Relaxed surfaces of SnZnGa2Ru4 (P4/mmm)

Miller indices refer to the conventional cell with roughly a = 4.3 Å, c = 6.1 Å. A slab's termination, or an adsorbate's site, needn't be the most stable one. Unless it was free, the lattice is the bulk crystal's, which may come from another functional.

A (112) slab (8 Ga, 16 Ru, 4 Sn and 4 Zn atoms), relaxed in RPBE:
32
Lattice="6.2182 0 0 0 8.7586 0 0 0 21.0387" pbc="T T F"
Sn 0 4.484 6.908
Zn 3.109 0.087 7.122
Ga 3.109 4.189 7.111
Ru 1.425 2.147 7.325
Ru 4.793 2.147 7.325
Ga 0 8.579 7.266
Ru 1.746 6.531 7.444
Ru 4.472 6.531 7.444
Ru 1.54 4.368 9.339
Ru 4.678 4.368 9.339
Sn 3.109 2.137 9.435
Ru 1.574 8.651 9.412
Ru 4.645 8.651 9.412
Ga 0 2.139 9.463
Zn 0 6.507 9.488
Ga 3.109 6.487 9.617
Ga 0 4.338 11.422
Ru 1.535 2.173 11.626
Ru 4.683 2.173 11.626
Zn 3.109 4.318 11.551
Sn 0 8.688 11.604
Ga 3.109 8.685 11.576
Ru 1.569 6.456 11.7
Ru 4.649 6.456 11.7
Ru 1.363 4.293 13.595
Ru 4.856 4.293 13.595
Ru 1.684 8.677 13.713
Ru 4.534 8.677 13.713
Ga 3.109 2.245 13.773
Zn 0 1.979 13.917
Ga 0 6.635 13.927
Sn 3.109 6.34 14.13

A (112) slab with H added as an adsorbate (8 Ga, 1 H, 16 Ru, 4 Sn and 4 Zn atoms), relaxed in RPBE with the first 16 atoms held:
33
Lattice="6.2182 0 0 0 8.7586 0 0 0 21.0387" pbc="T T F"
Sn 0 4.484 5.658
Zn 3.109 0.087 5.872
Ga 3.109 4.189 5.861
Ga 0 8.579 6.016
Ru 1.425 2.147 6.075
Ru 4.793 2.147 6.075
Ru 1.746 6.531 6.194
Ru 4.472 6.531 6.194
Ru 1.54 4.368 8.089
Ru 4.678 4.368 8.089
Ga 0 2.139 8.213
Sn 3.109 2.137 8.185
Zn 0 6.507 8.238
Ru 1.574 8.651 8.162
Ru 4.645 8.651 8.162
Ga 3.109 6.487 8.367
Ga 0 4.346 10.201
Zn 3.109 4.324 10.286
Ru 1.539 2.179 10.369
Ru 4.68 2.179 10.369
Ru 1.576 6.466 10.423
Ru 4.643 6.466 10.423
Sn 0 8.69 10.356
Ga 3.109 8.7 10.376
Ru 1.446 4.296 12.347
Ru 4.773 4.296 12.347
Ru 1.605 8.672 12.532
Ru 4.613 8.672 12.531
Zn 0 2.102 12.643
Ga 3.109 2.19 12.554
Ga 0 6.513 12.608
Sn 3.109 6.406 12.881
H 6.218 0.298 13.378

A (112) slab with H added as an adsorbate (8 Ga, 1 H, 16 Ru, 4 Sn and 4 Zn atoms), relaxed in RPBE with the first 16 atoms held:
33
Lattice="6.2182 0 0 0 8.7586 0 0 0 21.0387" pbc="T T F"
Sn 0 4.484 5.658
Zn 3.109 0.087 5.872
Ga 3.109 4.189 5.861
Ga 0 8.579 6.016
Ru 1.425 2.147 6.075
Ru 4.793 2.147 6.075
Ru 1.746 6.531 6.194
Ru 4.472 6.531 6.194
Ru 1.54 4.368 8.089
Ru 4.678 4.368 8.089
Ga 0 2.139 8.213
Sn 3.109 2.137 8.185
Zn 0 6.507 8.238
Ru 1.574 8.651 8.162
Ru 4.645 8.651 8.162
Ga 3.109 6.487 8.367
Ga 6.207 4.346 10.147
Zn 3.128 4.327 10.301
Ga 3.091 8.69 10.325
Ru 1.538 2.193 10.386
Ru 4.675 2.17 10.396
Ru 1.567 6.448 10.447
Sn 0.008 8.696 10.356
Ru 4.647 6.48 10.454
Ru 1.347 4.294 12.299
Ru 4.841 4.268 12.408
Ru 4.523 8.666 12.445
Ru 1.675 8.673 12.479
Ga 3.092 2.238 12.552
Zn 6.207 1.979 12.706
Ga 6.199 6.624 12.688
Sn 3.101 6.328 12.876
H 4.866 4.133 14.021

A (112) slab with OH added as an adsorbate (8 Ga, 1 H, 1 O, 16 Ru, 4 Sn and 4 Zn atoms), relaxed in RPBE with the first 16 atoms held:
34
Lattice="6.2182 0 0 0 8.7586 0 0 0 21.0387" pbc="T T F"
Sn 0 4.484 5.658
Zn 3.109 0.087 5.872
Ga 3.109 4.189 5.861
Ga 0 8.579 6.016
Ru 1.425 2.147 6.075
Ru 4.793 2.147 6.075
Ru 1.746 6.531 6.194
Ru 4.472 6.531 6.194
Ru 1.54 4.368 8.089
Ru 4.678 4.368 8.089
Ga 0 2.139 8.213
Sn 3.109 2.137 8.185
Zn 0 6.507 8.238
Ru 1.574 8.651 8.162
Ru 4.645 8.651 8.162
Ga 3.109 6.487 8.367
Ga 0 4.343 10.211
Zn 3.109 4.342 10.259
Ga 3.109 8.681 10.298
Ru 1.529 2.166 10.365
Ru 4.69 2.166 10.366
Sn 0 8.687 10.388
Ru 1.56 6.502 10.461
Ru 4.658 6.502 10.461
Ru 1.515 4.225 12.349
Ru 4.703 4.224 12.348
Ru 1.78 0.097 12.513
Ru 4.438 0.097 12.514
Ga 3.109 2.272 12.62
Ga 6.217 6.207 12.577
Zn 0 2.125 12.657
Sn 3.109 6.382 12.808
O 0 7.981 13.611
H 0.001 8.023 14.582

A (112) slab with OH added as an adsorbate (8 Ga, 1 H, 1 O, 16 Ru, 4 Sn and 4 Zn atoms), relaxed in RPBE with the first 16 atoms held:
34
Lattice="6.2182 0 0 0 8.7586 0 0 0 21.0387" pbc="T T F"
Sn 0 4.484 5.658
Zn 3.109 0.087 5.872
Ga 3.109 4.189 5.861
Ga 0 8.579 6.016
Ru 1.425 2.147 6.075
Ru 4.793 2.147 6.075
Ru 1.746 6.531 6.194
Ru 4.472 6.531 6.194
Ru 1.54 4.368 8.089
Ru 4.678 4.368 8.089
Ga 0 2.139 8.213
Sn 3.109 2.137 8.185
Zn 0 6.507 8.238
Ru 1.574 8.651 8.162
Ru 4.645 8.651 8.162
Ga 3.109 6.487 8.367
Ga 6.203 4.335 10.145
Zn 3.125 4.32 10.291
Ga 3.069 8.687 10.263
Ru 4.7 2.14 10.403
Ru 1.538 2.168 10.419
Sn 0.026 8.687 10.384
Ru 1.577 6.469 10.476
Ru 4.658 6.478 10.457
Ru 1.321 4.317 12.308
Ru 4.884 4.313 12.342
Ru 4.377 8.615 12.378
Ga 3.126 2.338 12.497
Ru 1.758 8.642 12.6
Zn 6.133 2.012 12.729
Ga 6.188 6.645 12.661
Sn 3.092 6.255 12.943
O 0.877 0.958 14.194
H 0.277 0.377 14.696

A (112) slab with OH added as an adsorbate (8 Ga, 1 H, 1 O, 16 Ru, 4 Sn and 4 Zn atoms), relaxed in RPBE with the first 16 atoms held:
34
Lattice="6.2182 0 0 0 8.7586 0 0 0 21.0387" pbc="T T F"
Sn 0 4.484 5.658
Zn 3.109 0.087 5.872
Ga 3.109 4.189 5.861
Ga 0 8.579 6.016
Ru 1.425 2.147 6.075
Ru 4.793 2.147 6.075
Ru 1.746 6.531 6.194
Ru 4.472 6.531 6.194
Ru 1.54 4.368 8.089
Ru 4.678 4.368 8.089
Ga 0 2.139 8.213
Sn 3.109 2.137 8.185
Zn 0 6.507 8.238
Ru 1.574 8.651 8.162
Ru 4.645 8.651 8.162
Ga 3.109 6.487 8.367
Ga 0 4.372 10.171
Zn 3.109 4.348 10.274
Ga 3.109 8.727 10.322
Ru 1.534 2.178 10.388
Ru 4.685 2.178 10.388
Ru 1.579 6.51 10.44
Ru 4.639 6.51 10.44
Sn 0 8.712 10.384
Ru 1.422 4.254 12.32
Ru 4.797 4.255 12.32
Ga 3.109 2.204 12.521
Ru 1.756 8.516 12.541
Ru 4.463 8.515 12.541
Ga 0 6.428 12.568
Zn 0 2.155 12.682
Sn 3.109 6.228 12.975
O 0 0.474 13.791
H 0 0.359 14.754
